Relaxed structures from a DFT study of an adlayer of Cp on Rh(211)

They can include metastable forms and reference structures, such as a clean host or a free molecule. Learned potentials proposed many of the starting structures, and made any amorphous part.

A slab (C5H5Rh72), relaxed in rev-vdW-DF2 with the first 36 atoms held:
82
Lattice="10.4379 0 0 -2.0876 10.227 0 0 0 27.5" pbc="T T F"
Rh 9.394 0.852 6
Rh 7.307 2.557 6
Rh 5.219 4.261 6
Rh 3.131 5.966 6
Rh 1.044 7.67 6
Rh -1.044 9.375 6
Rh 3.479 0 6.778
Rh 1.392 1.704 6.778
Rh -0.696 3.409 6.778
Rh 7.654 5.114 6.778
Rh 5.567 6.818 6.778
Rh 3.479 8.523 6.778
Rh 5.915 0.852 7.556
Rh 3.827 2.557 7.556
Rh 1.74 4.261 7.556
Rh -0.348 5.966 7.556
Rh 8.002 7.67 7.556
Rh 5.915 9.375 7.556
Rh 0 0 8.334
Rh 8.35 1.704 8.334
Rh 6.263 3.409 8.334
Rh 4.175 5.114 8.334
Rh 2.088 6.818 8.334
Rh 0 8.523 8.334
Rh 2.436 0.852 9.112
Rh 0.348 2.557 9.112
Rh 8.698 4.261 9.112
Rh 6.611 5.966 9.112
Rh 4.523 7.67 9.112
Rh 2.436 9.375 9.112
Rh 6.959 0 9.89
Rh 4.871 1.704 9.89
Rh 2.783 3.409 9.89
Rh 0.696 5.114 9.89
Rh -1.392 6.818 9.89
Rh 6.959 8.523 9.89
Rh 9.383 0.842 10.66
Rh 7.299 2.548 10.658
Rh 5.212 4.248 10.66
Rh 3.119 5.951 10.662
Rh 1.034 7.658 10.664
Rh -1.055 9.36 10.662
Rh 1.366 1.688 11.398
Rh 9.714 3.396 11.421
Rh 7.648 5.084 11.421
Rh 5.555 6.789 11.398
Rh 3.467 8.507 11.387
Rh 1.378 10.212 11.387
Rh 5.915 0.853 12.176
Rh 3.819 2.56 12.177
Rh 1.723 4.273 12.193
Rh -0.349 5.964 12.187
Rh 8.017 7.656 12.193
Rh 5.92 9.367 12.176
Rh 8.345 1.699 13.04
Rh 6.258 3.403 13.04
Rh 4.16 5.114 13.038
Rh 2.084 6.827 13.041
Rh 0.009 8.521 13.042
Rh -2.084 10.212 13.038
Rh 2.435 0.833 13.693
Rh 0.362 2.515 13.681
Rh 6.567 5.971 13.681
Rh 4.504 7.666 13.693
Rh 2.428 9.366 13.691
Rh 8.668 4.222 13.819
Rh 4.84 1.655 14.415
Rh 2.775 3.346 14.407
Rh 6.898 8.502 14.407
Rh 4.829 10.186 14.415
Rh 0.67 5.048 14.466
Rh 8.985 6.779 14.465
C 8.75 4.317 15.985
H 8.082 3.492 16.257
C -0.237 4.238 16.269
C 8.371 5.72 16.266
H 0.251 3.307 16.559
C 0.253 5.553 16.567
H 7.358 6.005 16.552
C -0.884 6.473 16.567
H 1.207 5.784 17.043
H -0.858 7.453 17.043

A slab (C5H5Rh72), relaxed in rev-vdW-DF2 with the first 36 atoms held:
82
Lattice="10.4379 0 0 -2.0876 10.227 0 0 0 27.5" pbc="T T F"
Rh 9.394 0.852 6
Rh 7.307 2.557 6
Rh 5.219 4.261 6
Rh 3.131 5.966 6
Rh 1.044 7.67 6
Rh -1.044 9.375 6
Rh 3.479 0 6.778
Rh 1.392 1.704 6.778
Rh -0.696 3.409 6.778
Rh 7.654 5.114 6.778
Rh 5.567 6.818 6.778
Rh 3.479 8.523 6.778
Rh 5.915 0.852 7.556
Rh 3.827 2.557 7.556
Rh 1.74 4.261 7.556
Rh -0.348 5.966 7.556
Rh 8.002 7.67 7.556
Rh 5.915 9.375 7.556
Rh 0 0 8.334
Rh 8.35 1.704 8.334
Rh 6.263 3.409 8.334
Rh 4.175 5.114 8.334
Rh 2.088 6.818 8.334
Rh 0 8.523 8.334
Rh 2.436 0.852 9.112
Rh 0.348 2.557 9.112
Rh 8.698 4.261 9.112
Rh 6.611 5.966 9.112
Rh 4.523 7.67 9.112
Rh 2.436 9.375 9.112
Rh 6.959 0 9.89
Rh 4.871 1.704 9.89
Rh 2.783 3.409 9.89
Rh 0.696 5.114 9.89
Rh -1.392 6.818 9.89
Rh 6.959 8.523 9.89
Rh 9.386 0.843 10.658
Rh 7.295 2.542 10.66
Rh 5.207 4.251 10.659
Rh 3.125 5.957 10.656
Rh 1.037 7.657 10.659
Rh -1.056 9.36 10.658
Rh 1.377 1.686 11.389
Rh 9.727 3.391 11.389
Rh 7.628 5.097 11.399
Rh 5.534 6.808 11.431
Rh 3.477 8.489 11.431
Rh 1.381 10.198 11.399
Rh 5.931 0.832 12.197
Rh 3.831 2.549 12.178
Rh 1.74 4.261 12.175
Rh -0.355 5.968 12.178
Rh 7.981 7.68 12.193
Rh 5.914 9.375 12.18
Rh 10.433 0.009 13.034
Rh 8.359 1.701 13.038
Rh 6.265 3.394 13.037
Rh 4.169 5.103 13.029
Rh 2.079 6.809 13.028
Rh -0.017 8.521 13.037
Rh 2.417 0.846 13.693
Rh 0.34 2.547 13.691
Rh 8.695 4.243 13.694
Rh 6.626 5.923 13.681
Rh 2.388 9.381 13.679
Rh 4.49 7.63 13.884
Rh 4.807 1.684 14.411
Rh 2.741 3.368 14.415
Rh 0.664 5.064 14.415
Rh 9.039 6.753 14.411
Rh 6.968 8.488 14.445
Rh 4.826 10.222 14.455
C 5.004 7.126 16.003
C 3.867 7.994 15.996
H 4.955 6.045 16.135
H 2.836 7.663 16.123
C 6.202 7.927 16.326
C 4.325 9.36 16.324
C 5.761 9.302 16.494
H 3.685 10.074 16.848
H 7.043 7.503 16.882
H 6.354 10.076 16.977

A slab (C5H5Rh72), relaxed in rev-vdW-DF2 with the first 36 atoms held:
82
Lattice="10.4379 0 0 -2.0876 10.227 0 0 0 27.5" pbc="T T F"
Rh 9.394 0.852 6
Rh 7.307 2.557 6
Rh 5.219 4.261 6
Rh 3.131 5.966 6
Rh 1.044 7.67 6
Rh -1.044 9.375 6
Rh 3.479 0 6.778
Rh 1.392 1.704 6.778
Rh -0.696 3.409 6.778
Rh 7.654 5.114 6.778
Rh 5.567 6.818 6.778
Rh 3.479 8.523 6.778
Rh 5.915 0.852 7.556
Rh 3.827 2.557 7.556
Rh 1.74 4.261 7.556
Rh -0.348 5.966 7.556
Rh 8.002 7.67 7.556
Rh 5.915 9.375 7.556
Rh 0 0 8.334
Rh 8.35 1.704 8.334
Rh 6.263 3.409 8.334
Rh 4.175 5.114 8.334
Rh 2.088 6.818 8.334
Rh 0 8.523 8.334
Rh 2.436 0.852 9.112
Rh 0.348 2.557 9.112
Rh 8.698 4.261 9.112
Rh 6.611 5.966 9.112
Rh 4.523 7.67 9.112
Rh 2.436 9.375 9.112
Rh 6.959 0 9.89
Rh 4.871 1.704 9.89
Rh 2.783 3.409 9.89
Rh 0.696 5.114 9.89
Rh -1.392 6.818 9.89
Rh 6.959 8.523 9.89
Rh 3.118 5.952 10.65
Rh 1.041 7.666 10.644
Rh -1.055 9.359 10.65
Rh 9.379 0.842 10.668
Rh 7.296 2.544 10.69
Rh 5.212 4.244 10.667
Rh 1.371 1.678 11.389
Rh 9.715 3.379 11.398
Rh 7.63 5.081 11.398
Rh 5.545 6.793 11.389
Rh 3.463 8.498 11.397
Rh 1.371 10.206 11.397
Rh 5.918 0.856 12.169
Rh 3.838 2.558 12.179
Rh 1.733 4.253 12.167
Rh -0.356 5.955 12.165
Rh 7.996 7.662 12.166
Rh 5.915 9.385 12.179
Rh 4.168 5.105 13.024
Rh 2.079 6.802 13.03
Rh -0.014 8.511 13.03
Rh 8.344 10.219 13.025
Rh 8.363 1.683 13.241
Rh 6.238 3.416 13.242
Rh 2.403 0.825 13.698
Rh 0.38 2.544 13.686
Rh 8.696 4.26 13.722
Rh 6.592 5.995 13.686
Rh 4.503 7.632 13.698
Rh 2.387 9.315 13.686
Rh 4.79 1.576 14.425
Rh 2.741 3.369 14.407
Rh 0.684 5.093 14.409
Rh 9.028 6.802 14.409
Rh 6.928 8.473 14.407
Rh 4.763 10.122 14.425
C 8.355 1.973 15.477
C 8.007 3.418 15.482
C 6.521 3.465 15.478
H 9.348 1.656 15.813
H 6.009 4.372 15.815
C 7.181 1.227 15.983
C 6.031 2.163 15.984
H 8.533 4.065 16.21
H 7.309 0.515 16.812
H 5.309 2.142 16.815

A slab (C5H5Rh72), relaxed in rev-vdW-DF2 with the first 36 atoms held:
82
Lattice="10.4379 0 0 -2.0876 10.227 0 0 0 27.5" pbc="T T F"
Rh 9.394 0.852 6
Rh 7.307 2.557 6
Rh 5.219 4.261 6
Rh 3.131 5.966 6
Rh 1.044 7.67 6
Rh -1.044 9.375 6
Rh 3.479 0 6.778
Rh 1.392 1.704 6.778
Rh -0.696 3.409 6.778
Rh 7.654 5.114 6.778
Rh 5.567 6.818 6.778
Rh 3.479 8.523 6.778
Rh 5.915 0.852 7.556
Rh 3.827 2.557 7.556
Rh 1.74 4.261 7.556
Rh -0.348 5.966 7.556
Rh 8.002 7.67 7.556
Rh 5.915 9.375 7.556
Rh 0 0 8.334
Rh 8.35 1.704 8.334
Rh 6.263 3.409 8.334
Rh 4.175 5.114 8.334
Rh 2.088 6.818 8.334
Rh 0 8.523 8.334
Rh 2.436 0.852 9.112
Rh 0.348 2.557 9.112
Rh 8.698 4.261 9.112
Rh 6.611 5.966 9.112
Rh 4.523 7.67 9.112
Rh 2.436 9.375 9.112
Rh 6.959 0 9.89
Rh 4.871 1.704 9.89
Rh 2.783 3.409 9.89
Rh 0.696 5.114 9.89
Rh -1.392 6.818 9.89
Rh 6.959 8.523 9.89
Rh 9.383 0.838 10.662
Rh 7.295 2.547 10.66
Rh 5.212 4.253 10.658
Rh 3.124 5.953 10.66
Rh 1.032 7.656 10.662
Rh -1.054 9.363 10.664
Rh 1.379 1.69 11.387
Rh 9.716 3.392 11.398
Rh 7.627 5.101 11.421
Rh 5.561 6.788 11.422
Rh 3.468 8.494 11.398
Rh 1.38 10.211 11.387
Rh 5.92 0.845 12.177
Rh 3.828 2.558 12.176
Rh 1.732 4.265 12.177
Rh -0.364 5.978 12.193
Rh 8.001 7.669 12.187
Rh 5.93 9.361 12.193
Rh 0.01 0 13.04
Rh 8.354 1.691 13.038
Rh 6.258 3.405 13.041
Rh 4.172 5.108 13.041
Rh 2.073 6.819 13.038
Rh -0.003 8.532 13.041
Rh 2.429 0.844 13.691
Rh 0.348 2.538 13.693
Rh 8.712 4.221 13.682
Rh 4.481 7.676 13.682
Rh 2.417 9.371 13.693
Rh 6.58 5.929 13.825
Rh 4.829 1.664 14.415
Rh 2.752 3.36 14.415
Rh 0.688 5.051 14.407
Rh 4.811 10.207 14.407
Rh 9.023 6.754 14.463
Rh 6.902 8.488 14.464
C 6.666 6.04 15.993
H 5.992 5.221 16.268
C 8.117 5.95 16.271
C 6.298 7.446 16.273
H 8.6 5.016 16.561
C 8.619 7.262 16.564
H 5.29 7.74 16.568
C 7.49 8.191 16.564
H -0.862 7.486 17.035
H 7.526 9.175 17.034

A slab (C5H5Rh72), relaxed in rev-vdW-DF2 with the first 36 atoms held:
82
Lattice="10.4379 0 0 -2.0876 10.227 0 0 0 27.5" pbc="T T F"
Rh 9.394 0.852 6
Rh 7.307 2.557 6
Rh 5.219 4.261 6
Rh 3.131 5.966 6
Rh 1.044 7.67 6
Rh -1.044 9.375 6
Rh 3.479 0 6.778
Rh 1.392 1.704 6.778
Rh -0.696 3.409 6.778
Rh 7.654 5.114 6.778
Rh 5.567 6.818 6.778
Rh 3.479 8.523 6.778
Rh 5.915 0.852 7.556
Rh 3.827 2.557 7.556
Rh 1.74 4.261 7.556
Rh -0.348 5.966 7.556
Rh 8.002 7.67 7.556
Rh 5.915 9.375 7.556
Rh 0 0 8.334
Rh 8.35 1.704 8.334
Rh 6.263 3.409 8.334
Rh 4.175 5.114 8.334
Rh 2.088 6.818 8.334
Rh 0 8.523 8.334
Rh 2.436 0.852 9.112
Rh 0.348 2.557 9.112
Rh 8.698 4.261 9.112
Rh 6.611 5.966 9.112
Rh 4.523 7.67 9.112
Rh 2.436 9.375 9.112
Rh 6.959 0 9.89
Rh 4.871 1.704 9.89
Rh 2.783 3.409 9.89
Rh 0.696 5.114 9.89
Rh -1.392 6.818 9.89
Rh 6.959 8.523 9.89
Rh 9.384 0.839 10.657
Rh 7.296 2.543 10.654
Rh 5.211 4.242 10.658
Rh 3.118 5.949 10.661
Rh 1.027 7.658 10.658
Rh -1.055 9.362 10.654
Rh 1.373 1.686 11.399
Rh 9.728 3.386 11.399
Rh 7.643 5.089 11.402
Rh 5.556 6.798 11.392
Rh 3.461 8.507 11.392
Rh 1.37 10.21 11.401
Rh 5.909 0.859 12.178
Rh 3.813 2.569 12.2
Rh 1.738 4.259 12.201
Rh -0.332 5.954 12.201
Rh 8.011 7.666 12.178
Rh 5.914 9.374 12.174
Rh 8.342 1.703 13.038
Rh 6.264 3.413 13.042
Rh 4.185 5.12 13.015
Rh 2.092 6.828 13.016
Rh 0.004 8.524 13.043
Rh 8.351 10.219 13.038
Rh 2.435 0.851 13.697
Rh 0.319 2.521 13.681
Rh 8.699 4.26 13.697
Rh 6.6 5.964 13.695
Rh 4.521 7.667 13.693
Rh 2.437 9.364 13.695
Rh 4.855 1.649 14.409
Rh 8.995 6.791 14.41
Rh 6.921 8.481 14.415
Rh 4.839 10.182 14.415
Rh 2.762 3.373 14.499
Rh 0.664 5.083 14.504
H 3.38 6.319 16.284
C 2.703 5.47 16.375
C 1.913 3.296 16.527
C 3.111 4.1 16.495
C 0.762 4.215 16.531
C 1.279 5.562 16.51
H 4.117 3.786 16.773
H 0.75 6.471 16.797
H 1.852 2.267 16.877
H -0.229 3.925 16.876

A slab (C10H10Rh72), relaxed in rev-vdW-DF2 with the first 36 atoms held:
92
Lattice="10.4379 0 0 -2.0876 10.227 0 0 0 27.5" pbc="T T F"
Rh 9.394 0.852 6
Rh 7.307 2.557 6
Rh 5.219 4.261 6
Rh 3.131 5.966 6
Rh 1.044 7.67 6
Rh -1.044 9.375 6
Rh 3.479 0 6.778
Rh 1.392 1.704 6.778
Rh -0.696 3.409 6.778
Rh 7.654 5.114 6.778
Rh 5.567 6.818 6.778
Rh 3.479 8.523 6.778
Rh 5.915 0.852 7.556
Rh 3.827 2.557 7.556
Rh 1.74 4.261 7.556
Rh -0.348 5.966 7.556
Rh 8.002 7.67 7.556
Rh 5.915 9.375 7.556
Rh 0 0 8.334
Rh 8.35 1.704 8.334
Rh 6.263 3.409 8.334
Rh 4.175 5.114 8.334
Rh 2.088 6.818 8.334
Rh 0 8.523 8.334
Rh 2.436 0.852 9.112
Rh 0.348 2.557 9.112
Rh 8.698 4.261 9.112
Rh 6.611 5.966 9.112
Rh 4.523 7.67 9.112
Rh 2.436 9.375 9.112
Rh 6.959 0 9.89
Rh 4.871 1.704 9.89
Rh 2.783 3.409 9.89
Rh 0.696 5.114 9.89
Rh -1.392 6.818 9.89
Rh 6.959 8.523 9.89
Rh 9.382 0.841 10.663
Rh 7.3 2.549 10.664
Rh 5.211 4.247 10.663
Rh 3.119 5.955 10.663
Rh 1.037 7.662 10.664
Rh -1.052 9.36 10.663
Rh 1.375 1.684 11.401
Rh 9.722 3.406 11.412
Rh 7.655 5.093 11.412
Rh 5.55 6.797 11.401
Rh 3.459 8.519 11.412
Rh 1.393 10.207 11.412
Rh 5.916 0.854 12.19
Rh 3.838 2.547 12.193
Rh 1.728 4.27 12.193
Rh -0.347 5.967 12.19
Rh 8.013 7.66 12.193
Rh 5.903 9.384 12.193
Rh 8.345 1.71 13.036
Rh 6.269 3.405 13.036
Rh 4.165 5.101 13.035
Rh 2.082 6.824 13.036
Rh 0.006 8.518 13.036
Rh 8.34 10.215 13.035
Rh 2.4 0.847 13.679
Rh 0.35 2.521 13.679
Rh 6.575 5.96 13.679
Rh 4.525 7.635 13.679
Rh 8.665 4.22 13.829
Rh 2.403 9.334 13.829
Rh 2.752 3.371 14.4
Rh 6.927 8.484 14.4
Rh 4.813 1.666 14.47
Rh 0.67 5.051 14.471
Rh 8.988 6.779 14.47
Rh 4.845 10.164 14.471
C 8.754 4.327 15.992
C 2.491 9.439 15.991
C 4.202 0.616 16.271
H 8.086 3.504 16.271
C -0.233 4.246 16.274
C 8.378 5.731 16.272
H 1.824 8.616 16.27
C 3.943 9.36 16.274
C 6.523 0.448 16.571
H 3.189 0.904 16.557
C 5.386 1.37 16.57
H 0.256 3.315 16.563
C 0.261 5.561 16.571
H 7.365 6.019 16.558
C -0.875 6.483 16.57
H 4.431 8.429 16.564
H 7.475 0.672 17.053
H 5.408 2.348 17.052
H 1.213 5.784 17.052
H -0.852 7.462 17.052

A slab (C10H10Rh72), relaxed in rev-vdW-DF2 with the first 36 atoms held:
92
Lattice="10.4379 0 0 -2.0876 10.227 0 0 0 27.5" pbc="T T F"
Rh 9.394 0.852 6
Rh 7.307 2.557 6
Rh 5.219 4.261 6
Rh 3.131 5.966 6
Rh 1.044 7.67 6
Rh -1.044 9.375 6
Rh 3.479 0 6.778
Rh 1.392 1.704 6.778
Rh -0.696 3.409 6.778
Rh 7.654 5.114 6.778
Rh 5.567 6.818 6.778
Rh 3.479 8.523 6.778
Rh 5.915 0.852 7.556
Rh 3.827 2.557 7.556
Rh 1.74 4.261 7.556
Rh -0.348 5.966 7.556
Rh 8.002 7.67 7.556
Rh 5.915 9.375 7.556
Rh 0 0 8.334
Rh 8.35 1.704 8.334
Rh 6.263 3.409 8.334
Rh 4.175 5.114 8.334
Rh 2.088 6.818 8.334
Rh 0 8.523 8.334
Rh 2.436 0.852 9.112
Rh 0.348 2.557 9.112
Rh 8.698 4.261 9.112
Rh 6.611 5.966 9.112
Rh 4.523 7.67 9.112
Rh 2.436 9.375 9.112
Rh 6.959 0 9.89
Rh 4.871 1.704 9.89
Rh 2.783 3.409 9.89
Rh 0.696 5.114 9.89
Rh -1.392 6.818 9.89
Rh 6.959 8.523 9.89
Rh 9.382 0.841 10.662
Rh 7.301 2.549 10.663
Rh 5.211 4.247 10.662
Rh 3.119 5.955 10.659
Rh 1.04 7.667 10.659
Rh -1.052 9.36 10.663
Rh 1.375 1.684 11.401
Rh 9.717 3.409 11.422
Rh 7.66 5.09 11.422
Rh 5.551 6.798 11.401
Rh 3.456 8.517 11.415
Rh 1.391 10.205 11.415
Rh 5.915 0.852 12.19
Rh 3.84 2.545 12.194
Rh 1.726 4.265 12.188
Rh -0.347 5.97 12.182
Rh 8.017 7.656 12.2
Rh 5.903 9.383 12.195
Rh 8.345 1.705 13.024
Rh 6.265 3.402 13.022
Rh 4.164 5.1 13.033
Rh 2.081 6.822 13.031
Rh 0.006 8.515 13.037
Rh 8.34 10.217 13.034
Rh 2.398 0.849 13.68
Rh 0.353 2.522 13.68
Rh 6.57 5.962 13.676
Rh 4.525 7.635 13.678
Rh 2.401 9.332 13.828
Rh 8.665 4.22 13.889
Rh 2.752 3.372 14.403
Rh 0.704 5.085 14.444
Rh 6.924 8.485 14.403
Rh 4.812 1.665 14.473
Rh 8.998 6.804 14.471
Rh 4.844 10.164 14.473
C 9.188 3.741 16.004
C 8.008 4.552 15.986
C 2.49 9.437 15.989
H 9.193 2.658 16.133
H 6.991 4.174 16.098
C 4.2 0.613 16.272
C -0.093 4.599 16.33
C 8.396 5.938 16.323
H 1.822 8.613 16.267
C 3.941 9.356 16.273
C -0.611 5.952 16.507
C 6.521 0.443 16.573
H 3.187 0.899 16.558
C 5.384 1.365 16.573
H 4.428 8.424 16.562
H 7.709 6.629 16.816
H 0.752 4.218 16.911
H -0.063 6.744 17.015
H 7.47 0.665 17.063
H 5.404 2.337 17.068

A slab (C10H10Rh72), relaxed in rev-vdW-DF2 with the first 36 atoms held:
92
Lattice="10.4379 0 0 -2.0876 10.227 0 0 0 27.5" pbc="T T F"
Rh 9.394 0.852 6
Rh 7.307 2.557 6
Rh 5.219 4.261 6
Rh 3.131 5.966 6
Rh 1.044 7.67 6
Rh -1.044 9.375 6
Rh 3.479 0 6.778
Rh 1.392 1.704 6.778
Rh -0.696 3.409 6.778
Rh 7.654 5.114 6.778
Rh 5.567 6.818 6.778
Rh 3.479 8.523 6.778
Rh 5.915 0.852 7.556
Rh 3.827 2.557 7.556
Rh 1.74 4.261 7.556
Rh -0.348 5.966 7.556
Rh 8.002 7.67 7.556
Rh 5.915 9.375 7.556
Rh 0 0 8.334
Rh 8.35 1.704 8.334
Rh 6.263 3.409 8.334
Rh 4.175 5.114 8.334
Rh 2.088 6.818 8.334
Rh 0 8.523 8.334
Rh 2.436 0.852 9.112
Rh 0.348 2.557 9.112
Rh 8.698 4.261 9.112
Rh 6.611 5.966 9.112
Rh 4.523 7.67 9.112
Rh 2.436 9.375 9.112
Rh 6.959 0 9.89
Rh 4.871 1.704 9.89
Rh 2.783 3.409 9.89
Rh 0.696 5.114 9.89
Rh -1.392 6.818 9.89
Rh 6.959 8.523 9.89
Rh 9.382 0.841 10.66
Rh 7.304 2.554 10.657
Rh 5.211 4.247 10.66
Rh 3.119 5.955 10.66
Rh 1.041 7.667 10.657
Rh -1.052 9.36 10.66
Rh 1.376 1.685 11.401
Rh 9.715 3.408 11.425
Rh 7.658 5.087 11.425
Rh 5.551 6.798 11.401
Rh 3.453 8.521 11.424
Rh 1.396 10.201 11.425
Rh 5.917 0.855 12.181
Rh 3.84 2.541 12.199
Rh 1.722 4.27 12.197
Rh -0.345 5.969 12.181
Rh 8.015 7.654 12.198
Rh 5.898 9.383 12.197
Rh 8.342 1.704 13.021
Rh 6.265 3.401 13.021
Rh 4.164 5.1 13.033
Rh 2.08 6.818 13.021
Rh 0.002 8.514 13.021
Rh 8.339 10.214 13.033
Rh 2.396 0.849 13.677
Rh 0.353 2.518 13.677
Rh 6.571 5.963 13.678
Rh 4.528 7.631 13.678
Rh 8.661 4.216 13.892
Rh 2.398 9.329 13.892
Rh 2.749 3.368 14.406
Rh 6.925 8.482 14.406
Rh 4.83 1.697 14.456
Rh 0.699 5.075 14.453
Rh 9.006 6.811 14.455
Rh 4.874 10.188 14.452
C 9.159 3.695 15.999
C 8.047 4.595 15.998
C 2.899 8.812 16
C 1.781 9.706 15.998
H 9.083 2.613 16.122
H 7.005 4.296 16.122
H 2.829 7.731 16.125
H 0.74 9.401 16.121
C 4.356 0.835 16.327
C -0.058 4.461 16.326
C 8.542 5.948 16.327
C 4.114 9.586 16.327
C 5.792 0.741 16.501
C -0.46 5.845 16.5
H 3.734 1.556 16.863
H 0.775 4.009 16.871
H 7.926 6.671 16.867
H 4.949 9.14 16.875
H 6.396 1.496 17
H 0.149 6.597 16.999

A slab (C10H10Rh72), relaxed in rev-vdW-DF2 with the first 36 atoms held:
92
Lattice="10.4379 0 0 -2.0876 10.227 0 0 0 27.5" pbc="T T F"
Rh 9.394 0.852 6
Rh 7.307 2.557 6
Rh 5.219 4.261 6
Rh 3.131 5.966 6
Rh 1.044 7.67 6
Rh -1.044 9.375 6
Rh 3.479 0 6.778
Rh 1.392 1.704 6.778
Rh -0.696 3.409 6.778
Rh 7.654 5.114 6.778
Rh 5.567 6.818 6.778
Rh 3.479 8.523 6.778
Rh 5.915 0.852 7.556
Rh 3.827 2.557 7.556
Rh 1.74 4.261 7.556
Rh -0.348 5.966 7.556
Rh 8.002 7.67 7.556
Rh 5.915 9.375 7.556
Rh 0 0 8.334
Rh 8.35 1.704 8.334
Rh 6.263 3.409 8.334
Rh 4.175 5.114 8.334
Rh 2.088 6.818 8.334
Rh 0 8.523 8.334
Rh 2.436 0.852 9.112
Rh 0.348 2.557 9.112
Rh 8.698 4.261 9.112
Rh 6.611 5.966 9.112
Rh 4.523 7.67 9.112
Rh 2.436 9.375 9.112
Rh 6.959 0 9.89
Rh 4.871 1.704 9.89
Rh 2.783 3.409 9.89
Rh 0.696 5.114 9.89
Rh -1.392 6.818 9.89
Rh 6.959 8.523 9.89
Rh 9.387 0.842 10.661
Rh 7.303 2.547 10.661
Rh 5.206 4.247 10.662
Rh 3.122 5.959 10.665
Rh 1.036 7.661 10.661
Rh -1.051 9.366 10.661
Rh 1.375 1.689 11.425
Rh 9.741 3.385 11.413
Rh 7.647 5.089 11.392
Rh 5.549 6.812 11.39
Rh 3.453 8.525 11.423
Rh 1.383 10.2 11.435
Rh 5.912 0.852 12.183
Rh 3.821 2.555 12.212
Rh 1.74 4.261 12.191
Rh -0.33 5.953 12.19
Rh 8.002 7.67 12.177
Rh 5.896 9.393 12.192
Rh 10.423 0.001 13.037
Rh 8.338 1.709 13.039
Rh 6.254 3.408 13.027
Rh 4.174 5.104 13.037
Rh 2.095 6.811 13.021
Rh -0.003 8.505 13.031
Rh 2.419 0.828 13.67
Rh 8.654 4.269 13.676
Rh 6.598 5.951 13.691
Rh 4.543 7.625 13.67
Rh 0.296 2.528 13.815
Rh 2.417 9.325 13.899
Rh 4.883 1.693 14.44
Rh 8.99 6.795 14.405
Rh 6.953 8.461 14.406
Rh 2.725 3.359 14.472
Rh 0.626 5.089 14.472
Rh 4.883 10.161 14.479
C 0.308 2.651 15.97
C 2.876 8.713 15.98
C 1.928 9.785 16.031
H 2.624 7.657 16.088
H 10.06 1.839 16.24
C 1.754 2.534 16.248
H 0.856 9.642 16.183
C 4.732 0.811 16.349
C -0.037 4.061 16.264
C 4.206 9.263 16.314
C 6.142 0.45 16.518
H 2.204 1.585 16.531
C 2.28 3.83 16.571
H 9.395 4.372 16.55
C 1.165 4.778 16.58
H 4.997 8.649 16.748
H 6.859 1.089 17.034
H 4.282 1.591 16.971
H 3.233 4.027 17.066
H 1.206 5.746 17.081

A slab (C15H15Rh72), relaxed in rev-vdW-DF2 with the first 36 atoms held:
102
Lattice="10.4379 0 0 -2.0876 10.227 0 0 0 27.5" pbc="T T F"
Rh 9.394 0.852 6
Rh 7.307 2.557 6
Rh 5.219 4.261 6
Rh 3.131 5.966 6
Rh 1.044 7.67 6
Rh -1.044 9.375 6
Rh 3.479 0 6.778
Rh 1.392 1.704 6.778
Rh -0.696 3.409 6.778
Rh 7.654 5.114 6.778
Rh 5.567 6.818 6.778
Rh 3.479 8.523 6.778
Rh 5.915 0.852 7.556
Rh 3.827 2.557 7.556
Rh 1.74 4.261 7.556
Rh -0.348 5.966 7.556
Rh 8.002 7.67 7.556
Rh 5.915 9.375 7.556
Rh 0 0 8.334
Rh 8.35 1.704 8.334
Rh 6.263 3.409 8.334
Rh 4.175 5.114 8.334
Rh 2.088 6.818 8.334
Rh 0 8.523 8.334
Rh 2.436 0.852 9.112
Rh 0.348 2.557 9.112
Rh 8.698 4.261 9.112
Rh 6.611 5.966 9.112
Rh 4.523 7.67 9.112
Rh 2.436 9.375 9.112
Rh 6.959 0 9.89
Rh 4.871 1.704 9.89
Rh 2.783 3.409 9.89
Rh 0.696 5.114 9.89
Rh -1.392 6.818 9.89
Rh 6.959 8.523 9.89
Rh 9.379 0.843 10.662
Rh 7.304 2.548 10.656
Rh 5.207 4.248 10.659
Rh 3.122 5.959 10.661
Rh 1.041 7.655 10.656
Rh -1.054 9.361 10.66
Rh 1.377 1.697 11.42
Rh 9.74 3.393 11.42
Rh 7.649 5.096 11.398
Rh 5.555 6.814 11.393
Rh 3.461 8.527 11.435
Rh 1.39 10.207 11.423
Rh 5.918 0.85 12.182
Rh 3.818 2.561 12.206
Rh 1.738 4.267 12.191
Rh -0.348 5.969 12.222
Rh 7.999 7.675 12.202
Rh 5.916 9.379 12.233
Rh 10.43 0.01 12.999
Rh 8.34 1.707 13.041
Rh 6.258 3.405 13.022
Rh 4.167 5.111 13.034
Rh 2.092 6.814 13.02
Rh 0.01 8.514 12.993
Rh 2.421 0.837 13.661
Rh 8.655 4.267 13.68
Rh 6.578 5.927 13.676
Rh 4.552 7.631 13.675
Rh 0.31 2.513 13.818
Rh 2.399 9.341 13.89
Rh 4.887 1.719 14.426
Rh 2.734 3.363 14.476
Rh 0.642 5.067 14.464
Rh 9.014 6.813 14.474
Rh 6.948 8.49 14.535
Rh 4.845 10.166 14.489
C 0.36 2.62 15.969
C 2.75 8.792 15.979
C 1.858 9.911 16.017
H 2.457 7.748 16.104
H -1.221 10.052 16.095
C -0.029 4.018 16.24
C -1.725 9.101 16.249
H 0.784 9.822 16.158
C 4.709 0.901 16.349
H -0.311 1.805 16.264
C 1.808 2.555 16.263
C -1.078 7.807 16.342
C 4.097 9.29 16.311
C 6.1 0.482 16.519
H 9.385 4.277 16.5
C 8.312 6.832 16.534
H 2.286 1.634 16.587
C 2.287 3.872 16.575
C 1.141 4.783 16.571
C 7.042 7.561 16.585
H -0.022 7.68 16.579
C 7.329 8.973 16.568
H 4.837 8.641 16.768
H 6.115 7.097 16.919
H 6.689 9.79 16.895
H 6.835 1.088 17.05
H 4.289 1.698 16.969
H 8.428 5.853 16.993
H 3.231 4.105 17.068
H 1.146 5.743 17.09
